Relaxed structures: P-3m1 SrZn2As2(0001) on Fm-3m Xe(111)

1 cell of SrZn2As2(0001) on 1 of Xe(111), with [2-1-10] along [10-1]; the film is strained by +3.0% and +3.0% in the plane and −1.8% along its normal. The learned potential PET-MAD placed the film on the substrate, for up to three pairs of terminations. DFT then relaxed up to 6 Å on each side of the interface, with the rest of the substrate held and the rest of the film rigid, and the same atoms of each slab alone.

The interface (8 As, 4 Sr, 6 Xe and 8 Zn atoms), relaxed in r2SCAN+rVV10:
26
Lattice="4.3282 0 0 -2.1641 3.7483 0 0 0 61.44" pbc="T T F"
Xe 2.156 1.24 6.905
Xe -0.012 2.498 10.518
Xe 0 0 14.128
Xe 2.164 1.249 17.662
Xe 0.016 2.545 21.246
Xe 0.025 0.055 24.851
Zn 0.044 2.609 28.433
As 2.207 1.361 28.738
Sr 0.045 0.11 30.801
As 0.048 2.61 32.724
Zn 2.215 1.361 33.416
Zn 0.052 2.611 35.284
As 2.215 1.361 35.978
Sr 0.051 0.112 37.91
As 0.051 2.611 39.842
Zn 2.215 1.361 40.536
Zn 0.052 2.611 42.404
As 2.215 1.361 43.097
Sr 0.051 0.112 45.029
As 0.051 2.611 46.962
Zn 2.215 1.361 47.655
Zn 0.052 2.611 49.523
As 2.215 1.361 50.217
Sr 0.052 0.117 52.151
As 0.048 2.611 54.212
Zn 2.215 1.362 54.535

The strained slab of P-3m1 SrZn2As2(0001) alone (8 As, 4 Sr and 8 Zn atoms), relaxed in r2SCAN+rVV10:
20
Lattice="4.3282 0 0 -2.1641 3.7483 0 0 0 40.32" pbc="T T F"
Zn 0.047 2.611 7.098
As 2.21 1.362 7.419
Sr 0.046 0.112 9.482
As 0.048 2.611 11.417
Zn 2.215 1.361 12.103
Zn 0.052 2.611 13.971
As 2.215 1.361 14.665
Sr 0.051 0.112 16.596
As 0.051 2.611 18.529
Zn 2.215 1.361 19.222
Zn 0.052 2.611 21.09
As 2.215 1.361 21.784
Sr 0.051 0.112 23.716
As 0.051 2.611 25.648
Zn 2.215 1.361 26.342
Zn 0.052 2.611 28.21
As 2.215 1.361 28.904
Sr 0.052 0.117 30.837
As 0.048 2.611 32.899
Zn 2.215 1.362 33.222
